Relaxed structures: bilayer PtSe2

The layers stand free in vacuum.

The bilayer (2 Pt and 4 Se atoms), relaxed in r2SCAN+rVV10:
6
Lattice="3.7019 0 0 -1.851 3.2059 0 0 0 22.68" pbc="T T F"
Se 1.851 1.069 7.311
Pt 0 0 8.635
Se 0 2.137 9.941
Se 1.851 1.069 12.739
Pt 0 0 14.045
Se 0 2.137 15.369

One layer alone (1 Pt and 2 Se atoms), relaxed in r2SCAN+rVV10:
3
Lattice="3.7019 0 0 -1.851 3.2059 0 0 0 22.68" pbc="T T F"
Se 1.851 1.069 12.735
Pt 0 0 14.051
Se 0 2.137 15.367
